Relaxed structures: TaNb10

Biaxial strain was applied to TaNb10 in the (001) plane. Positive strain is tensile. Indices refer to the conventional cell of the ordered crystal (C2/m). On the cubic axes of the simpler crystal in which Nb and Ta aren't told apart, (001) is of the type {510}. The atoms and the rest of the lattice relaxed, so that the only stress is the imposed one.

TaNb10 (C2/m), relaxed in PBEsol (VASP):
{"group": "C2/m", "cell": {"a": 16.687, "b": 3.267, "c": 7.297, "beta": 105.04}, "sites": [["Nb", "4i", 0.0456, 0.5, 0.7254], ["Nb", "4i", 0.0907, 0, 0.4514], ["Nb", "4i", 0.1369, 0.5, 0.1816], ["Nb", "4i", 0.1812, 0, 0.9094], ["Nb", "4i", 0.2267, 0.5, 0.6361], ["Ta", "2a", 0, 0, 0]]}

TaNb10 (C2/m), +0.5% biaxial strain in the (001) plane, relaxed in r2SCAN (VASP):
{"group": "C2/m", "cell": {"a": 16.897, "b": 3.312, "c": 7.318, "beta": 104.55}, "sites": [["Nb", "4i", 0.0457, 0.5, 0.7247], ["Nb", "4i", 0.0905, 0, 0.4502], ["Nb", "4i", 0.1366, 0.5, 0.1809], ["Nb", "4i", 0.1811, 0, 0.909], ["Nb", "4i", 0.2267, 0.5, 0.6359], ["Ta", "2a", 0, 0, 0]]}

TaNb10 (C2/m), +0.5% biaxial strain in the (001) plane, relaxed in PBEsol (VASP):
{"group": "C2/m", "cell": {"a": 16.769, "b": 3.283, "c": 7.243, "beta": 104.84}, "sites": [["Nb", "4i", 0.0457, 0.5, 0.7252], ["Nb", "4i", 0.0906, 0, 0.4514], ["Nb", "4i", 0.1367, 0.5, 0.1814], ["Nb", "4i", 0.1813, 0, 0.9091], ["Nb", "4i", 0.2268, 0.5, 0.6361], ["Ta", "2a", 0, 0, 0]]}

TaNb10 (C2/m), +1% biaxial strain in the (001) plane, relaxed in r2SCAN (VASP):
{"group": "C2/m", "cell": {"a": 16.982, "b": 3.329, "c": 7.25, "beta": 104.07}, "sites": [["Nb", "4i", 0.0459, 0.5, 0.7244], ["Nb", "4i", 0.0904, 0, 0.4502], ["Nb", "4i", 0.1363, 0.5, 0.1806], ["Nb", "4i", 0.1812, 0, 0.9087], ["Nb", "4i", 0.2268, 0.5, 0.6358], ["Ta", "2a", 0, 0, 0]]}

TaNb10 (C2/m), +1% biaxial strain in the (001) plane, relaxed in PBEsol (VASP):
{"group": "C2/m", "cell": {"a": 16.853, "b": 3.299, "c": 7.19, "beta": 104.65}, "sites": [["Nb", "4i", 0.0458, 0.5, 0.7251], ["Nb", "4i", 0.0906, 0, 0.4513], ["Nb", "4i", 0.1365, 0.5, 0.1812], ["Nb", "4i", 0.1813, 0, 0.909], ["Nb", "4i", 0.2269, 0.5, 0.636], ["Ta", "2a", 0, 0, 0]]}

TaNb10 (C2/m), +1.5% biaxial strain in the (001) plane, relaxed in r2SCAN (VASP):
{"group": "C2/m", "cell": {"a": 17.068, "b": 3.345, "c": 7.188, "beta": 103.75}, "sites": [["Nb", "4i", 0.046, 0.5, 0.7243], ["Nb", "4i", 0.0904, 0, 0.4504], ["Nb", "4i", 0.1362, 0.5, 0.1805], ["Nb", "4i", 0.1813, 0, 0.9087], ["Nb", "4i", 0.227, 0.5, 0.6359], ["Ta", "2a", 0, 0, 0]]}

TaNb10 (C2/m), +1.5% biaxial strain in the (001) plane, relaxed in PBEsol (VASP):
{"group": "C2/m", "cell": {"a": 16.937, "b": 3.316, "c": 7.133, "beta": 104.43}, "sites": [["Nb", "4i", 0.0459, 0.5, 0.725], ["Nb", "4i", 0.0905, 0, 0.4513], ["Nb", "4i", 0.1364, 0.5, 0.1811], ["Nb", "4i", 0.1814, 0, 0.9089], ["Nb", "4i", 0.227, 0.5, 0.636], ["Ta", "2a", 0, 0, 0]]}

TaNb10 (C2/m), +1.5% biaxial strain in the (001) plane, other dimensions held, relaxed in r2SCAN (VASP):
{"group": "C2/m", "cell": {"a": 17.065, "b": 3.345, "c": 7.409, "beta": 105.57}, "sites": [["Nb", "4i", 0.0455, 0.5, 0.7254], ["Nb", "4i", 0.0906, 0, 0.4503], ["Nb", "4i", 0.1368, 0.5, 0.1813], ["Nb", "4i", 0.181, 0, 0.9095], ["Nb", "4i", 0.2265, 0.5, 0.636], ["Ta", "2a", 0, 0, 0]]}

TaNb10 (C2/m), +1.5% biaxial strain in the (001) plane, other dimensions held, relaxed in PBEsol (VASP):
{"group": "C2/m", "cell": {"a": 16.936, "b": 3.316, "c": 7.305, "beta": 105.28}, "sites": [["Nb", "4i", 0.0456, 0.5, 0.7254], ["Nb", "4i", 0.0906, 0, 0.4512], ["Nb", "4i", 0.1367, 0.5, 0.1812], ["Nb", "4i", 0.1812, 0, 0.9091], ["Nb", "4i", 0.2267, 0.5, 0.636], ["Ta", "2a", 0, 0, 0]]}
